Relaxed structures: LaAsP

The amount of Ge in LaAsP was varied, by putting it in place of one As atom in cells of 24 and 12 atoms. In each cell the atoms and the lattice relaxed.

LaAsP (P21/c), relaxed in PBEsol (our DFT code):
{"group": "P2_1/c", "cell": {"a": 4.086, "b": 6.696, "c": 10.514, "beta": 106.69}, "sites": [["As", "4e", 0.2739, 0.1269, 0.9467], ["La", "4e", 0.09, 0.6717, 0.8613], ["P", "4e", 0.465, 0.6597, 0.1729]]}

LaAsP (P21/c), relaxed in N12 (VASP):
{"group": "P2_1/c", "cell": {"a": 4.089, "b": 6.63, "c": 10.462, "beta": 107.07}, "sites": [["As", "4e", 0.276, 0.1266, 0.9462], ["La", "4e", 0.0926, 0.6669, 0.8624], ["P", "4e", 0.4671, 0.6637, 0.1738]]}

LaAsP (P21/c), relaxed in r2SCAN+SOC (our DFT code):
{"group": "P2_1/c", "cell": {"a": 4.171, "b": 6.859, "c": 10.581, "beta": 106.19}, "sites": [["As", "4e", 0.2856, 0.127, 0.9496], ["La", "4e", 0.0884, 0.6783, 0.8582], ["P", "4e", 0.4701, 0.6575, 0.168]]}

LaAsP (P21/c), relaxed in HSE06 (our DFT code):
{"group": "P2_1/c", "cell": {"a": 4.137, "b": 6.839, "c": 10.536, "beta": 106.22}, "sites": [["As", "4e", 0.283, 0.1253, 0.9498], ["La", "4e", 0.0884, 0.6779, 0.8579], ["P", "4e", 0.4687, 0.6582, 0.1677]]}

Ge substituting for As in LaAsP (P21/c), 12.5% Ge, relaxed in r2SCAN (our DFT code):
24
Lattice="-4.1405 6.8099 -0.0117 -4.1788 -6.8331 -0.0276 1.1133 0.015 10.2167" pbc="T T T"
As -5.461 -0.885 0.503
As -1.393 -0.862 0.562
La -5 -4.642 1.396
La -4.971 2.211 1.42
P -2.761 -2.334 1.708
P -2.699 4.508 1.707
P -7.117 1.063 3.352
P -2.972 1.09 3.361
La -4.894 -1.211 3.652
La -0.726 -1.208 3.664
As -4.343 -4.282 4.559
As -4.341 2.544 4.576
As -2.869 -2.532 5.599
As -2.847 4.278 5.618
La -6.476 1.204 6.524
La -2.301 1.209 6.509
P -4.251 -1.079 6.794
P -0.077 -1.076 6.844
P -4.461 -4.483 8.493
P -4.429 2.285 8.51
La -2.247 -2.214 8.739
La -2.214 4.609 8.794
Ge -1.767 0.85 9.578
As -5.856 0.857 9.67

Ge substituting for As in LaAsP (P21/c), 12.5% Ge, relaxed in PBEsol (our DFT code):
24
Lattice="-4.0499 6.637 0.0251 -4.0898 -6.6612 0.0068 1.0023 0.017 10.1268" pbc="T T T"
As -5.286 -0.856 0.588
As -1.33 -0.85 0.587
La -4.911 -4.479 1.388
La -4.879 2.213 1.433
P -2.773 -2.243 1.753
P -2.691 4.423 1.758
P -6.961 1.054 3.333
P -2.9 1.079 3.307
La -4.822 -1.128 3.702
La -0.744 -1.126 3.672
As -4.331 -4.167 4.519
As -4.327 2.482 4.545
As -2.806 -2.472 5.613
As -2.792 4.174 5.636
La -2.299 1.13 6.433
La -6.384 1.124 6.494
P -4.245 -1.072 6.83
P -0.169 -1.057 6.845
P -4.416 -4.405 8.418
P -4.33 2.185 8.451
La -2.265 -2.222 8.72
La -2.236 4.452 8.775
Ge -1.902 0.836 9.496
As -5.852 0.838 9.605

Ge substituting for As in LaAsP (P21/c), 12.5% Ge, relaxed in N12 (VASP):
24
Lattice="-4.044 6.5547 0.0435 -4.0849 -6.5793 0.0217 0.9601 0.0198 10.0692" pbc="T T T"
As -5.278 -0.849 0.618
As -1.349 -0.843 0.599
La -4.92 -4.386 1.381
La -4.881 2.23 1.437
P -2.783 -2.187 1.772
P -2.693 4.407 1.772
P -6.971 1.073 3.332
P -2.91 1.093 3.287
La -4.828 -1.077 3.718
La -0.753 -1.076 3.674
As -4.339 -4.113 4.5
As -4.328 2.451 4.526
As -2.834 -2.441 5.606
As -2.815 4.123 5.633
La -2.325 1.078 6.392
La -6.404 1.076 6.469
P -4.263 -1.087 6.825
P -0.191 -1.071 6.82
P -4.454 -4.379 8.368
P -4.333 2.12 8.42
La -2.289 -2.234 8.698
La -2.263 4.36 8.754
Ge -1.962 0.842 9.44
As -5.861 0.832 9.57

Ge substituting for As in LaAsP (P21/c), 12.5% Ge, relaxed in r2SCAN+SOC (our DFT code):
24
Lattice="-4.1405 6.8109 -0.0121 -4.179 -6.8342 -0.0276 1.1138 0.0149 10.2167" pbc="T T T"
As -5.461 -0.887 0.503
As -1.393 -0.862 0.562
La -5 -4.643 1.397
La -4.971 2.21 1.42
P -2.76 -2.336 1.707
P -2.7 4.508 1.706
P -7.117 1.062 3.352
P -2.971 1.089 3.361
La -4.894 -1.212 3.651
La -0.726 -1.209 3.663
As -4.342 -4.283 4.558
As -4.34 2.544 4.576
As -2.869 -2.531 5.599
As -2.847 4.279 5.618
La -6.475 1.205 6.524
La -2.301 1.21 6.509
P -4.251 -1.078 6.793
P -0.077 -1.075 6.844
P -4.461 -4.482 8.493
P -4.429 2.285 8.51
La -2.247 -2.215 8.739
La -2.214 4.61 8.794
Ge -1.766 0.85 9.577
As -5.855 0.858 9.67

Ge substituting for As in LaAsP (P21/c), 12.5% Ge, relaxed in HSE06 (our DFT code):
24
Lattice="-4.0927 6.784 0.0061 -4.1354 -6.8101 -0.023 1.0736 0.0254 10.1911" pbc="T T T"
As -5.38 -0.87 0.523
As -1.376 -0.858 0.577
La -4.956 -4.622 1.402
La -4.924 2.219 1.442
P -2.763 -2.319 1.703
P -2.68 4.498 1.713
P -7.042 1.065 3.37
P -2.944 1.095 3.367
La -4.856 -1.197 3.656
La -0.732 -1.193 3.655
As -4.319 -4.25 4.553
As -4.322 2.551 4.577
As -2.836 -2.532 5.596
As -2.817 4.256 5.619
La -6.416 1.197 6.532
La -2.285 1.203 6.494
P -4.228 -1.077 6.784
P -0.1 -1.069 6.821
P -4.429 -4.458 8.48
P -4.366 2.265 8.524
La -2.244 -2.207 8.72
La -2.208 4.595 8.783
Ge -1.804 0.849 9.535
As -5.826 0.851 9.666

Ge substituting for As in LaAsP (P21/c), 25% Ge, relaxed in r2SCAN (our DFT code):
12
Lattice="4.1288 0.032 -0.0201 0.0531 6.7746 0.0366 1.007 0.0647 10.3109" pbc="T T T"
As 2.833 5.922 0.618
La 3.279 2.253 1.443
P 1.374 4.532 1.728
P 1.148 1.113 3.417
La 3.398 5.645 3.74
As 3.921 2.597 4.621
As 1.29 4.295 5.703
La 1.816 1.23 6.571
P 4.041 5.763 6.905
P 3.894 2.325 8.667
La 1.89 4.602 8.883
Ge 2.249 0.951 9.669

Ge substituting for As in LaAsP (P21/c), 25% Ge, relaxed in PBEsol (our DFT code):
12
Lattice="4.025 0.0257 -0.0656 0.0424 6.6036 0.0365 0.8677 0.0629 10.2276" pbc="T T T"
As 2.839 5.75 0.599
La 3.162 2.259 1.37
P 1.262 4.483 1.729
P 1.115 1.113 3.325
La 3.268 5.556 3.708
As 3.717 2.525 4.497
As 1.242 4.195 5.696
La 1.693 1.147 6.467
P 3.828 5.588 6.874
P 3.741 2.183 8.516
La 1.763 4.419 8.827
Ge 1.981 0.937 9.585

Ge substituting for As in LaAsP (P21/c), 25% Ge, relaxed in N12 (VASP) (doubtful: this method may have relaxed the cell to another structure than the given one):
12
Lattice="4.0087 0.0262 -0.0815 0.0434 6.5359 0.0485 0.8236 0.0814 10.1622" pbc="T T T"
As 2.845 5.674 0.61
La 3.137 2.292 1.335
P 1.236 4.487 1.726
P 1.089 1.142 3.288
La 3.24 5.544 3.695
As 3.689 2.511 4.446
As 1.208 4.159 5.676
La 1.658 1.11 6.41
P 3.794 5.512 6.842
P 3.708 2.13 8.439
La 1.733 4.341 8.791
Ge 1.916 0.958 9.517

Ge substituting for As in LaAsP (P21/c), 25% Ge, relaxed in r2SCAN+SOC (our DFT code):
12
Lattice="4.1286 0.0322 -0.0203 0.0535 6.7744 0.0373 1.0064 0.0658 10.3099" pbc="T T T"
As 2.834 5.922 0.617
La 3.278 2.253 1.443
P 1.374 4.533 1.728
P 1.148 1.113 3.416
La 3.398 5.645 3.74
As 3.921 2.597 4.62
As 1.29 4.296 5.703
La 1.816 1.231 6.57
P 4.041 5.764 6.905
P 3.893 2.326 8.666
La 1.89 4.602 8.882
Ge 2.248 0.954 9.67
